Relaxed structures from a DFT study of one H2 molecule in amorphous sp²-bonded BN

They can include metastable forms, forms that only their symmetry keeps from distorting, and reference structures, such as a clean host or a free molecule. Many lattices were held, and may come from another functional. Learned potentials proposed many of the starting structures, and made any amorphous part.

A cell of the film with one added H2 (66 B, 2 H and 66 N atoms), relaxed in r2SCAN+rVV10:
134
Lattice="10.8452 0.2062 -0.0122 0.2051 10.6247 0.0853 -0.0116 0.0853 10.9186" pbc="T T T"
N 4.723 0.27 0.103
N 6.758 1.637 0.139
B 10.393 2.673 0.257
N 2.481 3.76 0.271
B 3.374 4.915 0.37
N 10.789 1.317 0.632
B 1.024 7.735 0.609
B 1.371 1.164 0.922
N 10.557 7.468 0.891
B 10.124 10.773 0.946
N 8.855 4.99 1.044
B 5.649 5.653 0.992
B 3.19 8.926 1.134
N 0.087 3.508 1.168
N 4.44 4.935 1.335
B 1.478 3.712 1.373
B 6.942 1.249 1.525
N 1.981 8.226 1.607
B 4.994 10.548 1.558
B 10.006 4.588 1.829
B 8.098 6.021 1.788
N 6.661 5.952 1.998
N 4.079 9.56 2.078
N 1.98 1.228 2.233
B 10.026 7.628 2.208
N 5.794 0.656 2.259
N 8.108 1.721 2.306
N 9.73 10.369 2.331
B 2.859 2.409 2.498
B 4.53 4.109 2.533
N 2.124 3.717 2.639
N 4.234 2.631 2.659
N 8.855 6.936 2.669
B 5.425 1.847 2.964
B 1.519 7.907 2.99
B 8.896 0.75 3.05
N 10.232 4.977 3.23
N 10.914 8.314 3.165
B 10.727 9.725 3.187
B 1.747 0.412 3.408
B 7.758 2.65 3.354
B 6.244 5.747 3.401
B 3.926 9.686 3.547
N 5.315 4.662 3.581
B 9.518 6.14 3.716
N 6.394 2.552 3.779
B 1.708 3.957 4.003
N 0.716 10.428 4.039
N 3.004 0.128 4.09
B 10.168 3.738 4.069
N 2.262 7.348 4.059
N 8.82 3.23 4.232
B 3.682 7.459 4.442
N 4.443 8.699 4.433
B 5.761 3.638 4.508
N 9.096 0.84 4.554
N 0.642 3.107 4.622
N 2.443 4.978 4.661
N 6.744 6.382 4.653
B 10.476 0.65 4.937
B 1.692 6.227 4.869
N 9.321 6.346 5.14
B 8.637 2.116 5.225
N 4.312 6.424 5.176
B 3.259 0.548 5.442
B 7.935 6.007 5.407
B 1.162 2.066 5.478
B 5.649 6.909 5.464
B 3.464 5.354 5.609
N 2.595 1.808 5.819
B 4.847 9.079 5.802
N 5.741 3.628 5.948
N 0.182 1.18 6.123
N 0.877 6.139 6.086
B 10.292 6.226 6.218
B 7.192 3.793 6.312
N 7.996 2.523 6.431
N 5.668 8.054 6.439
N 4.38 10.371 6.357
N 7.696 5.104 6.55
B 5.229 2.479 6.712
H 8.911 9.109 6.736
N 5.965 1.258 7.047
N 3.147 5.234 7.033
B 1.775 5.708 7.229
H 9.508 9.269 7.158
B 2.777 2.072 7.272
B 4.974 0.205 7.439
B 7.304 1.688 7.431
B 0.357 1.27 7.544
N 4.051 2.612 7.624
N 9.757 5.971 7.558
B 8.368 5.585 7.725
B 4.271 5.529 7.922
B 5.562 7.748 7.873
N 1.673 1.667 8.119
N 4.537 6.905 8.436
N 5.228 4.591 8.546
N 10.168 1.243 8.581
N 1.232 5.861 8.559
B 10.642 5.964 8.679
N 7.776 1.802 8.778
B 4.607 3.303 8.804
N 6.651 8.213 8.757
N 5.147 10.158 8.811
N 7.542 5.886 8.905
B 9.16 2.215 9.106
B 6.476 9.549 9.173
B 6.233 5.455 9.325
B 7.646 7.345 9.312
B 1.727 0.975 9.408
N 1.32 10.237 9.527
B 10.74 10.803 9.571
B 1.939 6.525 9.658
B 7.314 1.038 9.924
B 4.453 6.574 9.89
N 7.522 10.18 9.905
N 10.054 5.817 10.001
B 2.023 9.072 9.951
N 4.445 2.652 10.109
N 9.51 3.235 10.123
N 1.331 7.786 10.087
N 8.705 7.948 10.109
B 4.377 10.116 10.112
N 3.179 6.085 10.347
B 8.676 9.407 10.253
N 5.701 6.183 10.519
B 3.035 2.677 10.622
B 9.354 4.721 10.571
B 9.782 7.121 10.634
N 3.363 9.192 10.577
N 9.838 10.214 10.632
N 2.188 1.501 10.653
B 5.284 1.633 10.682

A cell of the film with one added H2 (66 B, 2 H and 66 N atoms), relaxed in r2SCAN+rVV10:
134
Lattice="10.8452 0.2062 -0.0122 0.2051 10.6247 0.0853 -0.0116 0.0853 10.9186" pbc="T T T"
N 4.73 0.264 0.101
N 6.764 1.634 0.141
B 10.4 2.669 0.257
N 2.486 3.76 0.264
B 3.38 4.913 0.362
N 10.793 1.313 0.636
B 1.031 7.728 0.608
B 1.376 1.161 0.925
N 10.563 7.463 0.89
N 8.862 4.985 1.041
B 5.655 5.649 0.987
B 10.128 10.77 0.951
B 3.196 8.919 1.132
N 0.095 3.505 1.166
N 4.446 4.93 1.327
B 1.486 3.71 1.369
B 6.948 1.242 1.528
N 1.989 8.215 1.606
B 5 10.543 1.556
B 10.013 4.583 1.827
B 8.104 6.015 1.785
N 6.667 5.945 1.995
N 4.084 9.555 2.076
N 1.984 1.223 2.235
B 10.032 7.622 2.207
N 5.799 0.651 2.26
N 8.114 1.711 2.311
N 9.736 10.363 2.336
B 2.865 2.403 2.497
B 4.532 4.105 2.529
N 2.134 3.714 2.633
N 4.24 2.625 2.656
N 8.861 6.93 2.666
B 5.431 1.843 2.963
B 1.526 7.896 2.989
B 8.901 0.741 3.056
N 10.237 4.971 3.228
N 10.922 8.307 3.164
B 10.735 9.718 3.188
B 1.752 0.407 3.41
B 7.765 2.644 3.356
B 6.246 5.744 3.397
B 3.931 9.68 3.545
N 5.315 4.66 3.577
B 9.523 6.133 3.713
N 6.4 2.552 3.775
B 1.72 3.947 4
N 0.723 10.422 4.042
N 3.011 0.123 4.089
B 10.177 3.73 4.067
N 2.266 7.334 4.059
N 8.83 3.221 4.232
B 3.685 7.453 4.447
N 4.447 8.692 4.43
B 5.764 3.638 4.504
N 9.101 0.831 4.562
N 0.652 3.099 4.617
N 6.747 6.378 4.648
N 2.458 4.963 4.659
B 10.483 0.645 4.94
B 1.699 6.208 4.864
N 9.323 6.339 5.136
B 8.646 2.111 5.229
N 4.317 6.42 5.182
B 3.273 0.547 5.438
B 7.937 6.006 5.404
B 1.171 2.061 5.478
B 5.654 6.906 5.462
B 3.473 5.345 5.61
N 2.604 1.802 5.821
B 4.864 9.08 5.793
N 5.745 3.628 5.945
N 0.189 1.179 6.124
N 0.878 6.108 6.076
B 10.294 6.212 6.213
B 7.197 3.792 6.31
N 4.41 10.378 6.343
N 8.004 2.524 6.432
N 5.678 8.052 6.434
N 7.697 5.104 6.549
B 5.235 2.481 6.713
H 1.736 8.559 6.803
N 3.152 5.226 7.033
N 5.974 1.266 7.054
H 2.402 8.7 7.109
B 1.779 5.694 7.226
B 2.784 2.064 7.274
B 4.988 0.207 7.435
B 7.312 1.693 7.435
B 0.365 1.261 7.545
N 4.055 2.61 7.625
N 9.759 5.968 7.555
B 8.371 5.584 7.723
B 4.277 5.525 7.921
B 5.572 7.745 7.867
N 1.682 1.654 8.121
N 4.548 6.901 8.43
N 5.234 4.586 8.546
N 10.173 1.235 8.579
N 1.236 5.858 8.553
B 10.646 5.961 8.675
N 7.784 1.802 8.781
B 4.613 3.299 8.805
N 6.661 8.211 8.751
N 5.15 10.153 8.806
N 7.547 5.884 8.904
B 9.169 2.211 9.106
B 6.481 9.547 9.169
B 6.238 5.453 9.324
B 7.652 7.343 9.311
B 1.733 0.969 9.414
N 1.322 10.236 9.543
B 10.743 10.798 9.575
B 1.945 6.522 9.651
B 7.321 1.036 9.925
B 4.461 6.574 9.885
N 7.525 10.178 9.904
N 10.059 5.815 9.998
B 2.026 9.069 9.955
N 4.452 2.647 10.109
N 9.521 3.232 10.12
N 1.336 7.781 10.085
N 8.71 7.946 10.109
B 4.384 10.112 10.109
N 3.186 6.083 10.339
B 8.679 9.404 10.256
N 5.708 6.184 10.517
B 3.042 2.674 10.622
B 9.362 4.718 10.568
B 9.788 7.117 10.633
N 3.37 9.186 10.574
N 9.839 10.212 10.636
N 2.194 1.499 10.658
B 5.291 1.628 10.683

A cell of the film with one added H2 (66 B, 2 H and 66 N atoms), relaxed in r2SCAN+rVV10:
134
Lattice="10.8452 0.2062 -0.0122 0.2051 10.6247 0.0853 -0.0116 0.0853 10.9186" pbc="T T T"
N 4.731 0.261 0.097
N 6.766 1.631 0.134
B 10.399 2.67 0.248
N 2.486 3.753 0.264
B 3.379 4.908 0.365
N 10.796 1.315 0.621
B 1.028 7.731 0.605
B 1.377 1.16 0.915
N 10.561 7.462 0.887
B 10.132 10.771 0.939
N 8.858 4.985 1.038
B 5.653 5.646 0.988
B 3.195 8.919 1.13
N 0.091 3.505 1.16
N 4.446 4.926 1.328
B 1.483 3.707 1.365
B 6.947 1.243 1.521
N 1.984 8.222 1.603
B 5 10.542 1.552
B 10.01 4.584 1.822
B 8.101 6.014 1.783
N 6.665 5.946 1.996
N 4.084 9.555 2.074
N 1.984 1.224 2.227
B 10.03 7.624 2.203
N 5.796 0.655 2.252
N 8.112 1.716 2.304
N 9.744 10.371 2.325
B 2.862 2.405 2.492
B 4.533 4.102 2.528
N 2.128 3.714 2.631
N 4.236 2.625 2.656
N 8.858 6.931 2.663
B 8.909 0.751 3.045
B 5.427 1.842 2.96
B 1.521 7.899 2.985
N 10.237 4.973 3.223
N 10.916 8.31 3.16
B 10.736 9.722 3.182
B 1.755 0.408 3.403
B 7.76 2.645 3.352
B 6.246 5.739 3.398
B 3.93 9.681 3.543
N 5.318 4.654 3.576
B 9.523 6.135 3.711
N 6.396 2.545 3.777
B 1.712 3.95 3.996
N 0.728 10.42 4.036
N 3.015 0.129 4.083
B 10.172 3.733 4.062
N 2.261 7.334 4.051
H 7.568 8.866 4.062
N 8.822 3.23 4.227
B 3.681 7.449 4.437
N 4.435 8.69 4.431
H 7.416 9.528 4.374
N 9.115 0.847 4.549
B 5.764 3.632 4.504
N 0.646 3.099 4.613
N 2.446 4.966 4.66
N 6.745 6.372 4.651
B 10.49 0.648 4.933
B 1.694 6.216 4.864
N 9.323 6.341 5.134
B 8.647 2.116 5.22
N 4.313 6.414 5.169
B 3.267 0.547 5.436
B 7.938 6.001 5.404
B 1.169 2.063 5.473
B 5.648 6.902 5.461
B 3.467 5.344 5.606
N 2.603 1.807 5.815
B 4.843 9.07 5.799
N 5.746 3.624 5.945
N 0.194 1.176 6.12
N 0.88 6.13 6.082
B 10.294 6.225 6.213
B 7.197 3.788 6.308
N 8.003 2.518 6.426
N 5.662 8.045 6.436
N 4.385 10.368 6.351
N 7.702 5.098 6.548
B 5.235 2.474 6.708
N 5.971 1.253 7.041
N 3.151 5.228 7.031
B 1.779 5.702 7.226
B 2.784 2.067 7.269
B 4.98 0.199 7.432
B 7.309 1.683 7.425
B 0.365 1.264 7.54
N 4.058 2.606 7.621
N 9.758 5.977 7.554
B 8.371 5.584 7.722
B 4.274 5.525 7.921
B 5.564 7.742 7.87
N 1.68 1.662 8.116
N 4.539 6.9 8.435
N 5.232 4.586 8.544
N 10.172 1.235 8.572
N 1.236 5.857 8.554
B 10.645 5.964 8.674
N 6.658 8.207 8.749
N 7.781 1.797 8.772
B 4.614 3.297 8.801
N 5.152 10.151 8.805
N 7.546 5.881 8.903
B 9.165 2.209 9.098
B 6.482 9.544 9.166
B 6.236 5.451 9.323
B 7.65 7.34 9.308
B 1.735 0.969 9.404
N 1.326 10.232 9.523
B 10.745 10.795 9.563
B 1.943 6.52 9.654
B 7.321 1.032 9.918
B 4.457 6.571 9.889
B 2.028 9.067 9.947
N 7.527 10.175 9.899
N 10.059 5.813 9.996
N 4.453 2.645 10.105
N 9.516 3.232 10.113
N 1.335 7.781 10.083
N 8.709 7.943 10.106
B 4.384 10.108 10.106
B 8.681 9.402 10.25
N 3.182 6.079 10.345
N 5.705 6.181 10.517
N 2.197 1.493 10.649
B 3.043 2.669 10.617
B 9.357 4.717 10.564
B 9.786 7.115 10.631
N 3.369 9.185 10.572
N 9.844 10.209 10.627
B 5.291 1.625 10.677

A cell of the film with one added H2 (66 B, 2 H and 66 N atoms), relaxed in r2SCAN+rVV10:
134
Lattice="11.0227 0.1181 -0.1076 0.1156 10.664 0.1568 -0.1071 0.159 11.0106" pbc="T T T"
N 5.831 4.476 0.11
B 5.735 10.067 0.15
N 8.458 4.013 0.321
B 9.552 4.979 0.312
B 2.392 0.994 0.439
N 10.787 2.908 0.369
B 9.238 2.787 0.468
N 3.328 4.393 0.543
N 8.628 1.466 0.623
N 8.193 7.719 0.551
B 7.11 4.542 0.815
B 4.638 4.985 0.823
N 2.138 2.307 0.971
B 10.245 9.412 1.045
B 7.773 9.023 1.087
B 3.54 9.581 1.221
N 6.369 9.411 1.269
B 0.728 2.167 1.359
N 8.88 9.804 1.394
B 2.75 3.508 1.524
N 9.694 5.832 1.508
B 8.804 7.041 1.633
N 2.508 10.537 1.574
B 8.846 0.495 1.711
N 4.797 6.067 1.712
N 4.105 8.438 1.939
N 7.154 5.321 2.018
B 5.56 8.528 2.083
N 0.342 9.462 2.053
B 6.107 6.294 2.242
B 3.807 7.021 2.249
B 1.176 10.621 2.194
N 0.467 1.261 2.438
B 10.952 5.889 2.376
B 8.472 5.582 2.729
N 0.499 7.038 2.816
B 11.048 8.56 2.901
N 2.694 3.713 3
N 0.241 4.437 3.047
N 8.613 7.088 3.038
N 6.242 7.572 2.972
N 9.291 0.557 3.097
B 10.364 1.524 3.255
N 2.929 6.56 3.281
B 10.072 3.905 3.523
B 1.457 3.864 3.702
N 8.836 4.577 3.717
B 1.692 7.152 3.655
B 7.502 7.655 3.719
B 3.663 3.735 4.089
N 10.255 2.606 4.206
N 10.451 8.98 4.168
B 9.543 10.107 4.275
B 3.744 6.146 4.428
N 4.457 4.895 4.484
N 1.541 7.852 4.886
N 3.559 2.703 5.136
B 8.692 4.859 5.144
N 7.575 7.995 5.149
H 1.69 0.505 5.207
N 1.334 3.542 5.167
B 0.178 8.171 5.304
B 0.037 3.003 5.424
N 8.777 10.218 5.516
B 5.32 4.645 5.632
N 3.722 6.993 5.594
H 1.233 0.215 5.726
B 4.781 2.282 5.74
N 5.826 3.267 5.745
N 9.224 6.134 5.673
B 7.667 9.328 5.764
B 2.573 7.796 5.874
B 7.163 2.855 5.994
B 2.478 3.064 6.01
N 8.164 3.892 6.055
B 8.078 6.999 6.062
N 7.393 1.446 6.239
B 8.648 0.713 6.27
N 4.898 0.954 6.335
B 6.27 0.506 6.359
N 10.943 7.84 6.539
N 10.487 3.186 6.635
N 5.556 5.692 6.599
B 4.755 6.91 6.58
B 10.235 6.538 6.656
N 6.662 9.762 6.698
B 9.201 3.657 7.04
N 2.352 8.404 7.199
N 9.744 0.865 7.267
B 10.661 1.972 7.413
N 7.515 6.796 7.445
N 2.661 3.067 7.477
N 4.839 8.092 7.483
B 6.613 5.655 7.633
B 0.999 8.08 7.639
B 4.338 0.723 7.679
B 6.123 8.796 7.68
B 3.654 8.887 7.751
N 10.49 5.913 7.931
B 3.913 3.082 8.332
N 3.844 10.233 8.428
N 0.673 1.894 8.468
B 1.588 3.035 8.505
N 8.989 3.88 8.457
N 4.708 1.883 8.587
B 7.907 7.616 8.604
B 9.853 10.863 8.729
N 6.581 4.682 8.752
B 9.896 4.942 8.807
B 10.471 7.05 8.849
N 7.025 8.741 8.871
B 7.616 3.686 8.989
N 0.531 7.922 9.023
B 1.001 0.76 9.252
B 5.954 1.654 9.316
N 4.079 4.205 9.252
N 9.12 7.409 9.331
B 7.417 10.051 9.406
N 0.136 10.394 9.445
N 7.169 2.379 9.489
N 8.62 10.751 9.477
N 1.577 3.845 9.709
B 5.446 4.478 9.698
B 0.142 8.997 9.886
B 3.468 10.577 9.856
N 6.343 0.32 10.025
N 2.237 0.721 10.038
B 2.922 4.242 10.159
N 10.4 5.154 10.219
B 7.852 1.225 10.258
B 0.29 3.912 10.528
B 9.165 8.038 10.587
N 10.336 8.766 10.91
N 4.222 10.137 11.02

A cell of the film with one added H2 (66 B, 2 H and 66 N atoms), relaxed in r2SCAN+rVV10:
134
Lattice="11.0227 0.1181 -0.1076 0.1156 10.664 0.1568 -0.1071 0.159 11.0106" pbc="T T T"
N 5.85 4.478 0.119
B 5.758 10.072 0.163
N 8.478 4.015 0.33
B 9.573 4.981 0.324
N 10.808 2.911 0.383
B 2.414 0.998 0.451
B 9.258 2.79 0.479
N 8.648 1.468 0.633
N 3.346 4.396 0.554
N 8.216 7.722 0.562
B 7.129 4.544 0.824
B 4.658 4.986 0.833
N 2.159 2.31 0.984
B 7.796 9.026 1.097
B 10.268 9.415 1.055
B 3.563 9.586 1.234
N 6.392 9.413 1.279
B 0.75 2.171 1.372
N 8.903 9.808 1.403
B 2.769 3.512 1.536
N 9.713 5.833 1.52
B 8.824 7.042 1.644
N 2.532 10.543 1.588
B 8.866 0.498 1.72
N 4.817 6.068 1.723
N 4.127 8.44 1.947
N 7.172 5.321 2.028
B 5.582 8.53 2.092
N 0.366 9.466 2.062
B 1.199 10.626 2.207
B 6.126 6.295 2.253
B 3.827 7.023 2.258
B 10.969 5.891 2.39
N 0.489 1.265 2.452
H 5.109 1.805 2.453
H 5.726 2.211 2.576
B 8.49 5.583 2.74
N 0.518 7.041 2.825
B 11.072 8.565 2.911
N 2.71 3.719 3.012
N 8.632 7.088 3.05
N 6.262 7.573 2.982
N 9.311 0.56 3.106
N 0.257 4.44 3.064
B 10.382 1.528 3.266
N 2.949 6.564 3.291
B 10.089 3.907 3.538
B 1.474 3.866 3.714
N 8.85 4.577 3.729
B 1.712 7.155 3.665
B 7.521 7.655 3.73
B 3.684 3.735 4.098
N 10.271 2.606 4.221
N 10.473 8.986 4.178
B 9.561 10.111 4.284
B 3.763 6.148 4.439
N 4.475 4.896 4.494
N 1.562 7.856 4.895
N 3.58 2.703 5.145
N 1.353 3.538 5.179
B 8.71 4.861 5.156
N 7.595 7.996 5.16
B 0.199 8.176 5.313
B 0.055 3.005 5.437
N 8.795 10.221 5.524
B 5.34 4.647 5.642
N 3.741 6.997 5.604
B 4.802 2.283 5.749
N 9.245 6.136 5.684
N 5.847 3.27 5.754
B 7.686 9.331 5.773
B 2.594 7.802 5.882
B 7.183 2.858 6.005
B 2.499 3.059 6.019
N 8.182 3.896 6.069
B 8.099 7.001 6.073
N 7.413 1.449 6.249
B 8.667 0.715 6.278
N 4.919 0.957 6.347
B 6.291 0.509 6.369
N 10.964 7.843 6.549
N 10.504 3.188 6.647
N 5.576 5.695 6.609
B 4.775 6.913 6.59
B 10.256 6.541 6.666
N 6.683 9.764 6.709
B 9.22 3.66 7.053
N 2.372 8.416 7.205
N 9.765 0.864 7.274
B 10.682 1.972 7.422
N 2.682 3.067 7.487
N 7.536 6.798 7.456
N 4.858 8.095 7.493
B 6.633 5.658 7.643
B 1.02 8.086 7.646
B 4.36 0.726 7.69
B 6.143 8.799 7.691
B 3.675 8.893 7.76
N 10.511 5.917 7.942
B 3.932 3.085 8.343
N 3.867 10.237 8.441
N 0.694 1.896 8.478
B 1.609 3.036 8.515
N 9.009 3.885 8.47
N 4.728 1.887 8.598
B 7.928 7.619 8.614
B 9.874 10.865 8.738
N 6.6 4.685 8.762
B 9.917 4.946 8.819
B 10.493 7.055 8.857
N 7.045 8.744 8.882
B 7.636 3.69 9.001
N 0.553 7.928 9.031
B 1.022 0.763 9.263
B 5.975 1.658 9.328
N 4.098 4.208 9.262
N 9.142 7.414 9.341
B 7.438 10.054 9.416
N 7.19 2.383 9.5
N 0.155 10.398 9.458
N 8.64 10.754 9.486
N 1.597 3.846 9.719
B 5.465 4.481 9.707
B 0.164 9 9.896
B 3.49 10.582 9.869
N 6.365 0.324 10.036
N 2.257 0.723 10.05
B 2.941 4.244 10.171
N 10.421 5.156 10.23
B 7.872 1.227 10.268
B 0.311 3.915 10.539
B 9.188 8.041 10.598
N 10.36 8.767 10.921
N 4.245 10.145 11.034

A cell of the film with one added H2 (66 B, 2 H and 66 N atoms), relaxed in r2SCAN+rVV10:
134
Lattice="11.0227 0.1181 -0.1076 0.1156 10.664 0.1568 -0.1071 0.159 11.0106" pbc="T T T"
N 5.834 4.469 0.12
B 5.741 10.06 0.162
N 8.462 4.005 0.33
B 9.557 4.971 0.323
N 10.791 2.9 0.381
B 2.397 0.988 0.45
B 9.241 2.779 0.479
N 8.63 1.458 0.634
N 3.331 4.385 0.555
N 8.2 7.711 0.56
B 7.114 4.535 0.824
B 4.642 4.976 0.834
N 2.142 2.299 0.984
B 7.779 9.014 1.095
B 10.251 9.404 1.054
B 3.546 9.574 1.233
N 6.375 9.401 1.277
B 0.733 2.16 1.37
N 8.886 9.797 1.402
B 2.754 3.501 1.536
N 9.698 5.823 1.519
B 8.809 7.033 1.643
N 2.514 10.531 1.586
B 8.849 0.487 1.719
N 4.801 6.059 1.724
N 4.111 8.43 1.949
N 7.158 5.313 2.028
B 5.566 8.52 2.092
N 0.347 9.454 2.062
B 1.181 10.615 2.205
B 6.111 6.285 2.253
B 3.811 7.013 2.26
N 0.471 1.253 2.449
H 4.949 1.685 2.402
H 5.597 2.062 2.378
B 10.955 5.88 2.389
B 8.476 5.574 2.739
N 0.502 7.03 2.827
B 11.054 8.554 2.911
N 2.695 3.706 3.012
N 8.617 7.08 3.048
N 6.247 7.563 2.983
N 9.293 0.549 3.106
N 0.243 4.428 3.061
B 10.365 1.516 3.264
N 2.933 6.553 3.291
B 10.074 3.897 3.535
B 1.459 3.855 3.714
N 8.838 4.569 3.728
B 1.696 7.145 3.665
B 7.506 7.646 3.729
B 3.667 3.724 4.099
N 10.256 2.595 4.218
N 10.457 8.976 4.179
B 9.545 10.1 4.284
B 3.746 6.137 4.439
N 4.458 4.885 4.496
N 1.546 7.848 4.895
N 3.563 2.692 5.146
N 1.336 3.529 5.178
B 8.694 4.851 5.155
N 7.58 7.986 5.159
B 0.183 8.166 5.314
B 0.038 2.995 5.436
N 8.779 10.21 5.525
B 5.322 4.637 5.644
N 3.725 6.987 5.604
N 9.229 6.126 5.684
B 4.784 2.272 5.75
N 5.828 3.259 5.756
B 7.67 9.32 5.773
B 2.578 7.793 5.882
B 7.166 2.848 6.004
B 2.481 3.05 6.02
N 8.165 3.886 6.067
B 8.082 6.991 6.072
N 7.397 1.439 6.248
B 8.651 0.704 6.279
N 4.902 0.945 6.346
B 6.274 0.498 6.368
N 10.948 7.832 6.548
N 10.487 3.177 6.646
N 5.559 5.685 6.61
B 4.758 6.904 6.59
B 10.24 6.531 6.666
N 6.666 9.754 6.709
B 9.203 3.65 7.052
N 2.356 8.406 7.205
N 9.748 0.855 7.275
B 10.665 1.962 7.422
N 2.665 3.057 7.488
N 7.519 6.789 7.455
N 4.842 8.085 7.493
B 6.616 5.648 7.644
B 1.004 8.077 7.646
B 4.343 0.716 7.69
B 6.127 8.789 7.69
B 3.658 8.883 7.76
N 10.496 5.906 7.941
B 3.916 3.075 8.343
N 3.85 10.227 8.441
N 0.677 1.886 8.477
B 1.593 3.026 8.516
N 8.992 3.876 8.469
N 4.712 1.877 8.597
B 7.912 7.609 8.613
B 9.857 10.855 8.739
N 6.583 4.675 8.762
B 9.901 4.936 8.818
B 10.477 7.045 8.856
N 7.029 8.734 8.882
B 7.619 3.68 9
N 0.536 7.918 9.031
B 1.006 0.753 9.262
B 5.958 1.648 9.328
N 4.082 4.197 9.263
N 9.126 7.403 9.339
B 7.421 10.044 9.416
N 7.173 2.373 9.499
N 0.139 10.388 9.459
N 8.623 10.745 9.487
N 1.581 3.836 9.72
B 5.449 4.471 9.709
B 0.147 8.991 9.896
B 3.474 10.571 9.868
N 6.348 0.314 10.036
N 2.241 0.715 10.049
B 2.925 4.234 10.171
N 10.405 5.146 10.229
B 7.854 1.217 10.268
B 0.294 3.904 10.539
B 9.172 8.03 10.596
N 10.344 8.756 10.92
N 4.227 10.132 11.032

A cell of the film with one added H2 (66 B, 2 H and 66 N atoms), relaxed in r2SCAN+rVV10:
134
Lattice="11.0227 0.1181 -0.1076 0.1156 10.664 0.1568 -0.1071 0.159 11.0106" pbc="T T T"
N 5.834 4.476 0.109
B 5.741 10.071 0.156
N 8.461 4.012 0.318
B 9.556 4.977 0.311
B 2.394 0.991 0.44
N 10.789 2.907 0.37
B 9.24 2.787 0.467
N 3.334 4.383 0.548
N 8.629 1.466 0.621
N 8.195 7.717 0.552
B 7.114 4.542 0.814
B 4.641 4.981 0.825
N 2.138 2.302 0.972
B 10.247 9.411 1.041
B 7.777 9.022 1.087
B 3.545 9.582 1.224
N 6.374 9.412 1.272
B 0.73 2.165 1.359
N 8.884 9.805 1.388
B 2.753 3.501 1.527
N 9.697 5.829 1.508
B 8.807 7.038 1.633
N 2.51 10.534 1.575
B 8.847 0.495 1.707
N 4.801 6.065 1.713
N 4.11 8.438 1.941
N 7.157 5.32 2.017
N 0.344 9.46 2.048
B 5.564 8.528 2.085
B 6.11 6.292 2.242
B 3.811 7.02 2.248
B 1.178 10.62 2.193
N 0.468 1.259 2.439
B 10.954 5.885 2.377
B 8.475 5.58 2.728
N 0.501 7.036 2.813
B 11.051 8.559 2.897
N 2.695 3.707 3.002
N 0.242 4.433 3.05
N 8.617 7.085 3.038
N 6.246 7.57 2.972
N 9.29 0.556 3.094
B 10.363 1.523 3.254
N 2.931 6.557 3.278
B 10.073 3.902 3.524
B 1.458 3.857 3.703
N 8.837 4.575 3.717
B 1.695 7.152 3.651
B 7.506 7.653 3.718
B 3.664 3.73 4.091
N 10.253 2.601 4.208
N 10.454 8.982 4.164
B 9.543 10.107 4.271
B 3.744 6.142 4.426
N 4.456 4.891 4.484
N 1.546 7.858 4.879
N 3.562 2.697 5.138
B 8.692 4.857 5.144
N 7.579 7.995 5.148
N 1.335 3.531 5.167
B 0.182 8.173 5.297
B 0.036 3.001 5.426
N 8.78 10.218 5.513
B 5.32 4.643 5.632
N 3.722 6.993 5.591
B 4.784 2.278 5.742
N 5.828 3.265 5.745
N 9.224 6.132 5.671
B 7.67 9.328 5.762
B 2.576 7.8 5.868
B 7.165 2.854 5.994
B 2.48 3.054 6.01
N 8.164 3.892 6.056
B 8.079 6.998 6.061
N 7.396 1.446 6.238
B 8.651 0.712 6.267
N 4.902 0.951 6.338
B 6.275 0.505 6.36
N 10.946 7.837 6.53
N 10.486 3.186 6.636
N 5.557 5.691 6.597
B 4.756 6.911 6.576
B 10.236 6.537 6.651
N 6.667 9.761 6.698
B 9.202 3.657 7.041
N 2.353 8.412 7.192
N 9.748 0.863 7.263
B 10.664 1.97 7.412
N 7.514 6.796 7.444
N 2.664 3.063 7.478
N 4.84 8.093 7.475
B 6.613 5.655 7.632
B 0.998 8.085 7.629
B 4.342 0.72 7.681
B 6.124 8.796 7.677
B 3.656 8.888 7.748
N 10.49 5.916 7.928
B 3.915 3.08 8.333
N 3.849 10.23 8.431
N 0.675 1.895 8.468
B 1.592 3.034 8.506
N 8.991 3.883 8.458
N 4.71 1.881 8.588
B 7.903 7.615 8.603
B 9.853 10.864 8.727
N 6.582 4.682 8.751
B 9.898 4.944 8.807
B 10.465 7.057 8.838
N 7.021 8.74 8.872
B 7.617 3.687 8.989
N 0.521 7.932 9.01
B 1.003 0.761 9.253
B 5.956 1.655 9.317
N 4.082 4.201 9.252
N 9.116 7.407 9.33
B 7.416 10.05 9.405
N 7.171 2.38 9.487
N 0.134 10.4 9.451
N 8.619 10.751 9.473
N 1.581 3.843 9.711
B 5.448 4.478 9.697
B 0.137 9.002 9.882
B 3.473 10.576 9.859
N 6.347 0.322 10.028
N 2.239 0.719 10.038
H 2.823 7.238 10.087
B 2.927 4.237 10.163
N 10.404 5.152 10.218
H 3.542 7.398 10.225
B 7.852 1.224 10.256
B 0.293 3.911 10.528
B 9.166 8.035 10.586
N 10.338 8.762 10.907
N 4.228 10.144 11.025
